Relaxed surfaces of Zn7Pd6 (Immm)

Miller indices refer to the conventional cell with roughly a = 2.9 Å, b = 3.3 Å, c = 37.6 Å. A slab's termination, or an adsorbate's site, needn't be the most stable one. Unless it was free, the lattice is the bulk crystal's, which may come from another functional.

A (001) slab (6 Pd and 7 Zn atoms), relaxed in r2SCAN:
13
Lattice="2.8898 0 0 0 3.3275 0 0 0 31.6703" pbc="T T F"
Zn 0 0 7.287
Pd 1.445 1.664 8.57
Zn 0 0 10.078
Pd 1.445 1.664 11.494
Zn 0 0 12.946
Pd 1.445 1.664 14.389
Zn 0 0 15.835
Pd 1.445 1.664 17.281
Zn 0 0 18.725
Pd 1.445 1.664 20.176
Zn 0 0 21.592
Pd 1.445 1.664 23.1
Zn 0 0 24.383

A (110) slab (30 Pd and 35 Zn atoms), relaxed in r2SCAN:
65
Lattice="4.4072 0 0 -2.2036 18.8146 0 0 0 23.0074" pbc="T T F"
Zn 0.276 8.728 6.976
Zn 2.48 10.088 6.975
Zn 0.273 0.002 7.081
Zn 0.272 2.906 7.086
Zn 0.271 5.83 7.091
Zn 2.478 12.985 7.09
Zn 2.477 15.911 7.084
Pd 2.486 7.326 7.229
Pd 0.285 11.489 7.228
Pd 2.485 1.454 7.272
Pd 2.482 4.365 7.271
Pd 0.281 14.452 7.27
Pd 0.282 17.362 7.271
Pd 0.392 1.454 9.319
Pd 0.387 4.364 9.318
Zn 2.593 5.846 9.341
Pd 0.379 7.302 9.297
Zn 2.583 8.735 9.329
Zn 0.379 10.08 9.328
Pd 2.584 11.513 9.297
Zn 0.39 12.97 9.338
Pd 2.591 14.453 9.316
Pd -1.811 17.363 9.318
Zn 2.603 0.001 9.362
Zn 2.601 2.913 9.363
Zn 0.397 15.903 9.362
Zn 0.618 0 11.504
Pd 2.821 1.459 11.504
Zn 0.618 2.911 11.504
Pd 2.822 4.376 11.505
Zn 0.619 5.828 11.504
Pd 2.823 7.284 11.505
Zn 0.619 8.684 11.504
Zn 2.82 10.13 11.504
Pd 0.616 11.531 11.502
Zn 2.819 12.987 11.503
Pd 0.617 14.438 11.502
Zn -1.587 15.904 11.503
Pd 0.617 17.356 11.503
Zn 3.039 -0.001 13.645
Zn 3.042 2.911 13.646
Zn 0.838 15.901 13.645
Pd 0.843 1.451 13.689
Pd 0.848 4.362 13.691
Zn 3.049 5.845 13.669
Pd 0.855 7.302 13.711
Zn 3.06 8.735 13.679
Zn 0.856 10.08 13.678
Pd -1.347 11.513 13.71
Zn 0.845 12.969 13.667
Pd -1.356 14.451 13.69
Pd -1.36 17.361 13.688
Pd 3.156 1.452 15.736
Pd 3.158 4.363 15.737
Pd 0.956 14.45 15.736
Pd 0.954 17.36 15.736
Pd 3.154 7.325 15.78
Pd 0.953 11.489 15.779
Zn 0.962 -0.002 15.927
Zn 0.961 2.904 15.923
Zn 0.961 5.829 15.917
Zn -1.239 12.984 15.916
Zn -1.24 15.908 15.921
Zn 0.959 8.727 16.033
Zn 3.163 10.086 16.032

A (0 1 13) slab (30 Pd and 35 Zn atoms), relaxed in r2SCAN with the first 13 atoms held:
65
Lattice="2.8898 0 0 1.4449 28.667 0 0 0 23.0661" pbc="T T F"
Zn 2.89 1.825 11.542
Zn 2.89 6.231 11.546
Pd 1.445 8.445 11.537
Zn 2.89 10.649 11.538
Pd 1.445 12.858 11.534
Zn 2.89 15.063 11.533
Pd 1.445 17.269 11.532
Zn 2.89 19.478 11.529
Pd 1.445 21.682 11.529
Zn 2.89 23.896 11.52
Pd 1.445 26.111 11.508
Zn 2.89 28.302 11.524
Pd 1.445 4.016 11.558
Zn 1.445 25.666 6.945
Zn 2.89 1.397 7.141
Zn 2.89 5.821 7.115
Zn 2.89 10.233 7.098
Zn 2.89 14.635 7.091
Zn 2.89 19.022 7.091
Zn 2.89 23.38 7.071
Pd 1.445 3.616 7.299
Pd 1.445 8.037 7.289
Pd 1.445 12.446 7.285
Pd 1.445 16.84 7.282
Pd 1.445 21.217 7.276
Pd 2.89 27.819 7.313
Pd 1.445 10.374 9.338
Pd 1.445 14.787 9.339
Pd 1.445 19.203 9.342
Pd 1.445 23.639 9.321
Zn 2.89 25.793 9.279
Pd 1.445 1.506 9.376
Zn 2.89 3.747 9.405
Pd 1.445 5.953 9.352
Zn 2.89 8.168 9.389
Zn 2.89 12.586 9.383
Zn 2.89 17.005 9.38
Zn 2.89 21.429 9.372
Zn 1.445 27.995 9.411
Zn 1.445 2.132 13.655
Pd 1.445 6.488 13.745
Zn 2.89 8.698 13.694
Pd 1.445 10.924 13.724
Zn 2.89 13.122 13.686
Pd 1.445 15.34 13.727
Zn 2.89 17.541 13.683
Pd 1.445 19.753 13.728
Zn 2.89 21.959 13.677
Pd 1.445 24.174 13.714
Zn 2.89 26.38 13.661
Pd 1.445 28.621 13.691
Zn 2.89 4.334 13.787
Pd 2.89 2.308 15.753
Pd 1.445 8.91 15.791
Pd 1.445 13.287 15.784
Pd 1.445 17.681 15.781
Pd 1.445 22.09 15.777
Pd 1.445 26.511 15.767
Zn 1.445 0.063 15.925
Zn 2.89 6.747 15.995
Zn 2.89 11.105 15.975
Zn 2.89 15.492 15.976
Zn 2.89 19.894 15.968
Zn 2.89 24.306 15.951
Zn 1.445 4.461 16.121
